Relaxed structures from a DFT study of Cp adsorbed on Ru(10-11)

They can include metastable forms and reference structures, such as a clean host or a free molecule. Learned potentials proposed many of the starting structures, and made any amorphous part.

A slab (C5H5Ru56), relaxed in rev-vdW-DF2 with the first 28 atoms held:
66
Lattice="9.7555 0 0 -4.8777 9.4871 0 0 0 22.5" pbc="T T F"
Ru 3.493 0 6
Ru 8.371 1.355 6
Ru 3.493 2.711 6
Ru -1.385 4.066 6
Ru 3.493 5.421 6
Ru -1.385 6.777 6
Ru 3.493 8.132 6
Ru 0.866 0 6.343
Ru 5.743 1.355 6.343
Ru 0.866 2.711 6.343
Ru 5.744 4.066 6.343
Ru 0.866 5.421 6.343
Ru 5.744 6.777 6.343
Ru 0.866 8.132 6.343
Ru 7.241 0 8.058
Ru 2.363 1.355 8.058
Ru 7.241 2.711 8.058
Ru 2.363 4.066 8.058
Ru -2.515 5.421 8.058
Ru 2.363 6.777 8.058
Ru -2.515 8.132 8.058
Ru 4.614 0 8.401
Ru -0.264 1.355 8.401
Ru 4.614 2.711 8.401
Ru -0.264 4.066 8.401
Ru 4.614 5.421 8.401
Ru -0.264 6.777 8.401
Ru 4.614 8.132 8.401
Ru 1.225 0.008 10.128
Ru 1.228 2.716 10.129
Ru 1.213 5.426 10.147
Ru 6.092 6.785 10.147
Ru 6.099 1.36 10.166
Ru 6.098 4.068 10.159
Ru 1.221 8.143 10.158
Ru 8.352 0.007 10.486
Ru 3.471 1.36 10.485
Ru 8.351 2.714 10.486
Ru 3.475 4.061 10.492
Ru -1.41 5.421 10.486
Ru 3.471 6.788 10.487
Ru -1.405 8.148 10.489
Ru 0.13 1.362 12.133
Ru 0.153 4.064 12.143
Ru 5.016 5.449 12.139
Ru 0.14 6.761 12.137
Ru 5.027 8.146 12.143
Ru 5.027 0.001 12.188
Ru 5.03 2.718 12.187
Ru 7.286 1.358 12.447
Ru 7.263 4.117 12.424
Ru 2.346 5.437 12.417
Ru -2.53 6.772 12.416
Ru 2.384 8.091 12.426
Ru 2.318 2.742 12.495
Ru -2.562 9.47 12.494
C 3.831 0.174 14.224
C 3.841 2.557 14.227
C 5.235 0.62 14.259
C 2.949 1.37 14.281
C 5.24 2.1 14.259
H 3.577 3.485 14.74
H -1.317 8.738 14.743
H 5.969 0.054 14.84
H 5.981 2.66 14.838
H 2.101 1.373 14.97

A slab (C5H5Ru56), relaxed in rev-vdW-DF2 with the first 28 atoms held:
66
Lattice="9.7555 0 0 -4.8777 9.4871 0 0 0 22.5" pbc="T T F"
Ru 3.493 0 6
Ru 8.371 1.355 6
Ru 3.493 2.711 6
Ru -1.385 4.066 6
Ru 3.493 5.421 6
Ru -1.385 6.777 6
Ru 3.493 8.132 6
Ru 0.866 0 6.343
Ru 5.743 1.355 6.343
Ru 0.866 2.711 6.343
Ru 5.744 4.066 6.343
Ru 0.866 5.421 6.343
Ru 5.744 6.777 6.343
Ru 0.866 8.132 6.343
Ru 7.241 0 8.058
Ru 2.363 1.355 8.058
Ru 7.241 2.711 8.058
Ru 2.363 4.066 8.058
Ru -2.515 5.421 8.058
Ru 2.363 6.777 8.058
Ru -2.515 8.132 8.058
Ru 4.614 0 8.401
Ru -0.264 1.355 8.401
Ru 4.614 2.711 8.401
Ru -0.264 4.066 8.401
Ru 4.614 5.421 8.401
Ru -0.264 6.777 8.401
Ru 4.614 8.132 8.401
Ru 1.218 0.01 10.147
Ru 1.225 2.723 10.137
Ru 1.226 5.423 10.134
Ru 1.215 8.136 10.147
Ru 6.104 1.363 10.154
Ru 6.108 4.073 10.177
Ru 6.103 6.782 10.154
Ru 8.35 0.011 10.492
Ru 3.474 1.37 10.486
Ru 8.354 2.714 10.483
Ru 3.481 4.07 10.473
Ru -1.405 5.427 10.485
Ru 3.475 6.776 10.488
Ru -1.41 8.131 10.491
Ru 0.136 1.373 12.148
Ru 0.12 4.071 12.144
Ru 0.137 6.772 12.147
Ru 4.999 8.166 12.139
Ru 0.124 9.465 12.136
Ru 5.027 2.685 12.177
Ru 5.022 5.459 12.173
Ru 2.336 0.003 12.418
Ru 7.256 1.291 12.43
Ru -2.504 6.852 12.429
Ru 2.332 8.139 12.421
Ru 2.32 2.701 12.459
Ru 7.288 4.072 12.52
Ru 2.32 5.442 12.454
C 3.959 3.325 14.075
C 3.954 4.815 14.074
C 5.34 2.888 14.304
C 5.331 5.261 14.302
C 6.214 4.079 14.416
H 3.127 2.762 14.557
H 3.118 5.373 14.557
H 5.576 1.95 14.811
H 5.56 6.202 14.809
H 7.042 4.082 15.14

A slab (C5H5Ru56), relaxed in rev-vdW-DF2 with the first 28 atoms held:
66
Lattice="9.7555 0 0 -4.8777 9.4871 0 0 0 22.5" pbc="T T F"
Ru 3.493 0 6
Ru 8.371 1.355 6
Ru 3.493 2.711 6
Ru -1.385 4.066 6
Ru 3.493 5.421 6
Ru -1.385 6.777 6
Ru 3.493 8.132 6
Ru 0.866 0 6.343
Ru 5.743 1.355 6.343
Ru 0.866 2.711 6.343
Ru 5.744 4.066 6.343
Ru 0.866 5.421 6.343
Ru 5.744 6.777 6.343
Ru 0.866 8.132 6.343
Ru 7.241 0 8.058
Ru 2.363 1.355 8.058
Ru 7.241 2.711 8.058
Ru 2.363 4.066 8.058
Ru -2.515 5.421 8.058
Ru 2.363 6.777 8.058
Ru -2.515 8.132 8.058
Ru 4.614 0 8.401
Ru -0.264 1.355 8.401
Ru 4.614 2.711 8.401
Ru -0.264 4.066 8.401
Ru 4.614 5.421 8.401
Ru -0.264 6.777 8.401
Ru 4.614 8.132 8.401
Ru 1.221 0.01 10.147
Ru 6.098 1.359 10.146
Ru 6.098 4.073 10.142
Ru 1.229 5.429 10.148
Ru 6.096 6.783 10.142
Ru 1.221 8.133 10.149
Ru 1.221 2.727 10.151
Ru 8.357 0.008 10.485
Ru 3.475 1.36 10.486
Ru 8.351 2.72 10.489
Ru 3.505 4.082 10.496
Ru -1.421 5.426 10.493
Ru 3.503 6.773 10.496
Ru -1.407 8.131 10.491
Ru 0.124 1.375 12.147
Ru 5.005 2.68 12.142
Ru 0.143 4.068 12.142
Ru 0.143 6.784 12.14
Ru 5.005 8.176 12.146
Ru 0.128 9.477 12.144
Ru 4.997 5.424 12.183
Ru 2.345 0.053 12.415
Ru 7.222 1.316 12.417
Ru 2.345 2.722 12.422
Ru 2.327 5.43 12.419
Ru 2.345 8.133 12.421
Ru 7.278 4.021 12.516
Ru -2.481 6.831 12.513
C 5.291 5.414 14.323
C 6.181 4.245 14.483
C 6.149 6.605 14.478
C -2.225 4.711 14.627
C -2.244 6.177 14.626
H 5.822 3.283 14.85
H 4.288 5.402 14.765
H 5.765 7.562 14.831
H -1.408 4.133 15.06
H -1.447 6.779 15.063

A slab (C5H5Ru56), relaxed in rev-vdW-DF2 with the first 28 atoms held:
66
Lattice="9.7555 0 0 -4.8777 9.4871 0 0 0 22.5" pbc="T T F"
Ru 3.493 0 6
Ru 8.371 1.355 6
Ru 3.493 2.711 6
Ru -1.385 4.066 6
Ru 3.493 5.421 6
Ru -1.385 6.777 6
Ru 3.493 8.132 6
Ru 0.866 0 6.343
Ru 5.743 1.355 6.343
Ru 0.866 2.711 6.343
Ru 5.744 4.066 6.343
Ru 0.866 5.421 6.343
Ru 5.744 6.777 6.343
Ru 0.866 8.132 6.343
Ru 7.241 0 8.058
Ru 2.363 1.355 8.058
Ru 7.241 2.711 8.058
Ru 2.363 4.066 8.058
Ru -2.515 5.421 8.058
Ru 2.363 6.777 8.058
Ru -2.515 8.132 8.058
Ru 4.614 0 8.401
Ru -0.264 1.355 8.401
Ru 4.614 2.711 8.401
Ru -0.264 4.066 8.401
Ru 4.614 5.421 8.401
Ru -0.264 6.777 8.401
Ru 4.614 8.132 8.401
Ru 1.217 0.012 10.148
Ru 1.233 2.717 10.136
Ru 1.213 5.424 10.148
Ru 6.112 1.357 10.173
Ru 6.107 4.076 10.175
Ru 6.09 6.784 10.153
Ru 1.214 8.139 10.153
Ru 3.501 1.374 10.495
Ru 8.341 2.716 10.468
Ru 3.497 4.059 10.492
Ru -1.41 5.431 10.487
Ru 3.469 6.782 10.485
Ru -1.409 8.138 10.486
Ru 3.472 9.485 10.484
Ru 0.138 1.362 12.123
Ru 0.133 4.066 12.124
Ru 4.989 5.457 12.142
Ru 0.117 6.767 12.148
Ru 4.989 8.153 12.149
Ru 0.116 9.465 12.143
Ru 4.991 2.716 12.238
Ru 2.328 0.008 12.42
Ru 2.307 2.721 12.411
Ru 2.326 5.424 12.418
Ru -2.546 6.82 12.419
Ru 2.333 8.102 12.423
Ru 7.293 1.337 12.497
Ru 7.282 4.104 12.499
C 5.194 1.984 14.396
C 5.154 3.416 14.393
C 6.597 1.552 14.506
C 7.412 2.76 14.537
C 6.536 3.921 14.503
H 4.357 1.353 14.697
H 4.288 4.002 14.7
H -1.323 2.785 14.912
H 6.879 0.643 15.043
H 6.77 4.849 15.03

A slab (C5H5Ru56), relaxed in rev-vdW-DF2 with the first 28 atoms held:
66
Lattice="9.7555 0 0 -4.8777 9.4871 0 0 0 22.5" pbc="T T F"
Ru 3.493 0 6
Ru 8.371 1.355 6
Ru 3.493 2.711 6
Ru -1.385 4.066 6
Ru 3.493 5.421 6
Ru -1.385 6.777 6
Ru 3.493 8.132 6
Ru 0.866 0 6.343
Ru 5.743 1.355 6.343
Ru 0.866 2.711 6.343
Ru 5.744 4.066 6.343
Ru 0.866 5.421 6.343
Ru 5.744 6.777 6.343
Ru 0.866 8.132 6.343
Ru 7.241 0 8.058
Ru 2.363 1.355 8.058
Ru 7.241 2.711 8.058
Ru 2.363 4.066 8.058
Ru -2.515 5.421 8.058
Ru 2.363 6.777 8.058
Ru -2.515 8.132 8.058
Ru 4.614 0 8.401
Ru -0.264 1.355 8.401
Ru 4.614 2.711 8.401
Ru -0.264 4.066 8.401
Ru 4.614 5.421 8.401
Ru -0.264 6.777 8.401
Ru 4.614 8.132 8.401
Ru 1.226 0.008 10.129
Ru 1.226 2.716 10.127
Ru 1.213 5.426 10.147
Ru 6.093 6.784 10.148
Ru 6.098 1.36 10.166
Ru 6.097 4.069 10.159
Ru 1.221 8.143 10.158
Ru 8.352 0.008 10.486
Ru 3.47 1.36 10.484
Ru 8.35 2.714 10.486
Ru 3.475 4.061 10.492
Ru -1.409 5.42 10.487
Ru 3.472 6.788 10.487
Ru -1.404 8.148 10.489
Ru 0.128 1.362 12.133
Ru 0.153 4.064 12.142
Ru 5.017 5.449 12.139
Ru 0.141 6.761 12.136
Ru 5.028 8.145 12.143
Ru 5.029 0.001 12.188
Ru 5.027 2.718 12.185
Ru 7.284 1.358 12.448
Ru 7.261 4.117 12.424
Ru 2.347 5.436 12.417
Ru -2.529 6.772 12.416
Ru 2.385 8.091 12.425
Ru 2.315 2.74 12.493
Ru -2.561 9.469 12.494
C 3.843 0.168 14.225
C 3.82 2.551 14.227
C 5.24 0.633 14.257
C 2.945 1.352 14.28
C 5.226 2.114 14.257
H 3.544 3.474 14.743
H -1.295 8.729 14.742
H 5.984 0.078 14.838
H 5.959 2.682 14.839
H 2.093 1.344 14.964
